Relaxed structures: P2/c ZnWO4(010) on P212121 ZnO2H2(001)

1 cell of ZnWO4(010) on 1 of ZnO2H2(001), with [100] along [100]; the film is strained by +3.2% and +2.1% in the plane and −2.5% along its normal. The learned potential PET-MAD placed the film on the substrate, for up to three pairs of terminations. DFT then relaxed up to 6 Å on each side of the interface, with the rest of the substrate held and the rest of the film rigid, and the same atoms of each slab alone.

The interface (20 H, 52 O, 8 W and 18 Zn atoms), relaxed in r2SCAN+rVV10:
98
Lattice="4.7653 0 0 0 5.0583 0 0 0 56" pbc="T T F"
O 4.114 2.112 6.853
H 0.257 2.001 7.175
H 3.628 3.343 7.536
Zn 3.127 0.792 7.66
O 3.249 4.066 8.173
O 1.611 1.563 8.581
H 1.182 0.875 9.141
H 4.588 4.262 9.171
Zn 2.025 3.237 9.464
O 0.54 4.454 9.828
O 2.92 3.112 11.201
Zn 4.422 4.324 11.564
H 3.553 1.645 11.789
H 2.203 3.228 11.879
O 3.903 0.943 12.392
O 0.863 3.472 12.862
H 2.562 0.699 13.375
H 1.215 4.183 13.46
Zn 0.344 1.797 13.691
O 1.839 0.576 14.048
O 4.222 1.953 15.426
Zn 2.727 0.732 15.783
H 3.598 3.404 16.015
H 0.179 1.83 16.099
O 3.245 4.115 16.612
O 1.52 1.586 17.082
H 4.586 4.359 17.595
H 1.167 0.875 17.68
Zn 2.039 3.261 17.911
O 0.543 4.482 18.268
O 2.926 3.106 19.646
Zn 4.421 4.326 20.003
H 3.55 1.654 20.235
H 2.203 3.228 20.319
O 3.903 0.943 20.832
O 0.863 3.472 21.302
H 2.535 0.709 21.849
H 1.202 4.176 21.907
Zn 0.323 1.806 22.136
O 1.823 0.595 22.526
O 4.187 2.021 23.859
Zn 2.733 0.776 24.246
H 0.154 1.891 24.512
H 3.577 3.506 24.62
O 3.182 4.198 25.201
O 1.496 1.657 25.486
H 1.104 0.957 26.078
Zn 1.824 3.325 26.307
H 4.445 4.583 26.419
O 0.57 4.692 26.816
O 2.324 3.325 28.232
O 4.632 1.81 28.319
Zn 0.921 0.031 28.712
W 3.439 2.524 29.381
O 2.361 0.938 29.734
O 4.409 4.108 29.851
O 4.342 1.589 31.031
O 2.308 3.498 30.999
W 3.296 0.004 31.424
Zn 0.928 2.563 32.186
O 2.076 0.758 32.494
O 4.513 4.351 32.531
O 4.518 1.843 33.846
O 2.067 3.267 33.844
Zn 0.909 0.027 34.172
W 3.291 2.554 34.941
O 2.277 0.971 35.353
O 4.307 4.135 35.352
O 4.307 1.606 36.558
O 2.276 3.501 36.556
W 3.291 0.025 36.968
Zn 0.909 2.556 37.738
O 2.066 0.737 38.065
O 4.518 4.371 38.065
O 4.518 1.843 39.395
O 2.067 3.267 39.393
Zn 0.909 0.027 39.722
W 3.291 2.554 40.491
O 2.277 0.971 40.903
O 4.307 4.135 40.901
O 4.307 1.606 42.107
O 2.276 3.501 42.105
W 3.291 0.025 42.518
Zn 0.909 2.556 43.287
O 2.066 0.737 43.615
O 4.518 4.371 43.615
O 4.516 1.825 44.93
O 2.067 3.284 44.93
Zn 0.91 0.026 45.289
W 3.293 2.557 46.008
O 2.281 0.988 46.445
O 4.304 4.117 46.442
O 4.321 1.577 47.644
O 2.252 3.542 47.64
W 3.278 0.035 48.135
Zn 0.894 2.576 48.579
O 4.433 4.192 49.147
O 2.129 0.93 49.151

The strained slab of P2/c ZnWO4(010) alone (32 O, 8 W and 8 Zn atoms), relaxed in r2SCAN+rVV10:
48
Lattice="4.7653 0 0 0 5.0583 0 0 0 34.56" pbc="T T F"
O 4.418 1.685 6.848
O 2.121 3.457 6.848
Zn 0.884 0.046 7.426
W 3.268 2.571 7.872
O 2.235 1.023 8.362
O 4.305 4.117 8.361
O 4.285 1.605 9.558
O 2.257 3.533 9.557
W 3.271 0.04 9.991
Zn 0.888 2.569 10.724
O 2.051 0.773 11.072
O 4.49 4.364 11.072
O 4.497 1.855 12.396
O 2.046 3.28 12.394
Zn 0.888 0.039 12.723
W 3.27 2.567 13.492
O 2.256 0.984 13.904
O 4.286 4.148 13.902
O 4.285 1.618 15.108
O 2.255 3.514 15.106
W 3.27 0.038 15.519
Zn 0.888 2.569 16.288
O 2.045 0.75 16.616
O 4.497 4.384 16.616
O 4.497 1.855 17.945
O 2.046 3.28 17.944
Zn 0.888 0.039 18.272
W 3.27 2.567 19.041
O 2.256 0.984 19.453
O 4.286 4.148 19.452
O 4.285 1.618 20.657
O 2.255 3.514 20.656
W 3.27 0.038 21.068
Zn 0.888 2.569 21.837
O 2.045 0.75 22.165
O 4.497 4.384 22.165
O 4.495 1.838 23.48
O 2.046 3.296 23.48
Zn 0.889 0.038 23.839
W 3.272 2.57 24.559
O 2.26 1 24.996
O 4.283 4.13 24.992
O 4.3 1.59 26.194
O 2.231 3.555 26.191
W 3.257 0.048 26.686
Zn 0.873 2.589 27.129
O 2.108 0.943 27.701
O 4.412 4.205 27.697
